Relaxed structures: R32 Ni3S2(10-11) on Ccce AuSn4(010)

5 cells of Ni3S2(10-11) on 2 of AuSn4(010), with [2-31-1] along [101]; the film is strained by +3.2% and +2.0% in the plane and −2.5% along its normal. The learned potential PET-MAD placed the film on the substrate, for up to three pairs of terminations. DFT then relaxed up to 6 Å on each side of the interface, with the rest of the substrate held and the rest of the film rigid, and the same atoms of each slab alone.

The interface (8 Au, 45 Ni, 30 S and 32 Sn atoms), relaxed in r2SCAN+rVV10:
115
Lattice="6.5157 6.5326 0 -6.5157 6.5326 0 0 0 34.56" pbc="T T F"
Au -0.003 6.525 6.552
Au -0.003 13.058 6.552
Sn -4.662 4.696 6.933
Sn 1.854 4.696 6.933
Sn -1.86 8.356 6.937
Sn 4.655 8.356 6.937
Sn 1.808 1.851 6.993
Sn -1.818 4.671 6.997
Sn 1.807 8.383 6.993
Sn -1.818 11.204 6.997
Sn 1.076 1.083 9.798
Sn -2.182 2.194 9.829
Sn -4.335 4.349 9.83
Sn 2.18 4.349 9.83
Sn -1.073 5.458 9.799
Sn 5.443 5.458 9.799
Sn 1.076 7.616 9.798
Sn -2.182 8.726 9.829
Au 0 3.266 11.352
Au -3.258 6.533 11.352
Au 3.258 6.533 11.352
Au 0 9.799 11.352
Sn -1.063 1.084 12.86
Sn -5.393 5.434 12.901
Sn 2.155 8.744 12.863
Sn -2.091 4.422 13.001
Sn 1.138 5.335 13.052
Sn -1.386 7.868 13.064
Sn 2 2.071 13.21
Sn 4.43 4.531 13.166
Au 2.339 4.065 15.345
Sn -1.791 2.405 15.495
Sn -2.789 6.191 15.585
Sn 1.148 8.097 15.624
Sn 0.156 11.354 15.688
Sn -1.867 9.037 16.229
Sn 1.066 1.203 16.346
Sn -0.072 4.877 16.464
Sn 3.798 6.177 16.477
Au 2.545 10.222 16.604
Ni 2.201 4.867 18.11
Ni 6.094 6.116 18.052
Ni -3.005 7.51 18.093
Ni -1.669 3.595 18.184
Ni 0.956 8.786 18.265
S 1.958 2.676 18.413
S -3.243 5.332 18.443
S 0.661 6.621 18.419
S 4.585 7.907 18.436
S -0.621 10.43 18.43
Ni 0.025 1.954 19.201
Ni -1.289 5.908 19.23
Ni 2.641 7.18 19.215
Ni -2.592 9.797 19.208
Ni 1.32 11.124 19.219
S -0.645 3.935 20.185
S 3.259 5.211 20.181
S -5.871 6.522 20.163
S -1.961 7.84 20.189
S 1.983 9.147 20.219
Ni -2.929 4.215 20.292
Ni 0.991 5.508 20.266
Ni 4.904 6.79 20.264
Ni -4.232 8.115 20.266
Ni -0.327 9.417 20.321
S 2.06 2.565 22.249
Ni -1.528 3.502 22.177
Ni 2.378 4.809 22.179
S 0.763 6.484 22.249
Ni -2.841 7.423 22.181
S 4.676 7.789 22.249
Ni 1.081 8.723 22.189
Ni -0.225 12.65 22.179
S -3.151 5.186 22.261
S -0.547 10.414 22.264
Ni 0.103 1.897 23.19
Ni -1.201 5.817 23.19
Ni 2.709 7.123 23.19
Ni -2.504 9.736 23.19
Ni 1.406 11.043 23.19
S -0.522 3.865 24.121
S 3.387 5.172 24.121
S -5.735 6.478 24.121
S -1.825 7.785 24.121
S 2.084 9.091 24.121
Ni -2.839 4.166 24.192
Ni 1.071 5.473 24.192
Ni 4.98 6.779 24.192
Ni -4.142 8.086 24.192
Ni -0.232 9.392 24.192
Ni -1.426 3.462 26.064
Ni 2.483 4.769 26.064
Ni -2.729 7.382 26.064
Ni 1.18 8.688 26.064
Ni -0.123 12.608 26.064
S 2.113 2.514 26.16
S -3.099 5.127 26.16
S 0.81 6.433 26.16
S 4.72 7.74 26.16
S -0.493 10.353 26.16
Ni 0.12 1.852 27.148
Ni -1.183 5.771 27.148
Ni 2.726 7.078 27.148
Ni -2.486 9.691 27.148
Ni 1.423 10.998 27.148
Ni -2.817 3.946 27.973
Ni 1.092 5.252 27.973
Ni 5.002 6.559 27.973
Ni -4.12 7.865 27.973
Ni -0.211 9.172 27.973
S -0.583 3.835 28.091
S 3.326 5.142 28.091
S -5.796 6.448 28.091
S -1.886 7.755 28.091
S 2.023 9.061 28.091

The strained slab of R32 Ni3S2(10-11) alone (45 Ni and 30 S atoms), relaxed in r2SCAN+rVV10:
75
Lattice="6.5157 6.5326 0 -6.5157 6.5326 0 0 0 23.04" pbc="T T F"
S 2.076 2.49 6.602
S -3.136 5.103 6.601
S 0.773 6.41 6.602
S 4.682 7.716 6.602
S -0.53 10.329 6.602
Ni -1.7 3.388 6.727
Ni 2.21 4.695 6.727
Ni -3.003 7.308 6.727
Ni 0.906 8.614 6.727
Ni -0.396 12.534 6.727
Ni 0.074 1.874 7.555
Ni -1.229 5.794 7.555
Ni 2.68 7.101 7.555
Ni -2.532 9.713 7.555
Ni 1.377 11.02 7.555
S -0.585 3.866 8.534
S 3.324 5.172 8.534
S -5.798 6.479 8.534
S -1.889 7.785 8.534
S 2.021 9.092 8.534
Ni -2.933 4.196 8.642
Ni 0.976 5.502 8.642
Ni 4.886 6.809 8.642
Ni -4.236 8.115 8.642
Ni -0.327 9.422 8.642
Ni -1.512 3.493 10.513
Ni 2.397 4.8 10.513
Ni -2.815 7.413 10.513
Ni 1.094 8.719 10.513
Ni -0.209 12.639 10.513
S 2.076 2.562 10.585
S -3.137 5.175 10.585
S 0.772 6.482 10.585
S 4.682 7.788 10.585
S -0.531 10.401 10.585
Ni 0.12 1.885 11.521
Ni -1.183 5.805 11.521
Ni 2.726 7.112 11.521
Ni -2.487 9.725 11.521
Ni 1.423 11.031 11.521
S -0.505 3.854 12.453
Ni -2.821 4.155 12.524
S 3.404 5.16 12.453
Ni 1.088 5.461 12.524
S -5.718 6.467 12.453
Ni 4.997 6.768 12.524
S -1.808 7.773 12.453
Ni -4.125 8.074 12.524
S 2.101 9.08 12.453
Ni -0.215 9.381 12.524
Ni -1.409 3.451 14.396
Ni 2.501 4.757 14.396
Ni -2.712 7.37 14.396
Ni 1.197 8.677 14.396
Ni -0.106 12.596 14.396
S 2.13 2.502 14.492
S -3.082 5.115 14.492
S 0.827 6.422 14.492
S 4.737 7.728 14.492
S -0.476 10.341 14.492
Ni 0.137 1.84 15.48
Ni -1.166 5.76 15.48
Ni 2.743 7.066 15.48
Ni -2.469 9.679 15.48
Ni 1.44 10.986 15.48
Ni -2.8 3.934 16.304
Ni 1.109 5.241 16.304
Ni 5.019 6.547 16.304
Ni -4.103 7.854 16.304
Ni -0.194 9.16 16.304
S -0.566 3.824 16.423
S 3.343 5.13 16.423
S -5.779 6.437 16.423
S -1.869 7.743 16.423
S 2.04 9.05 16.423
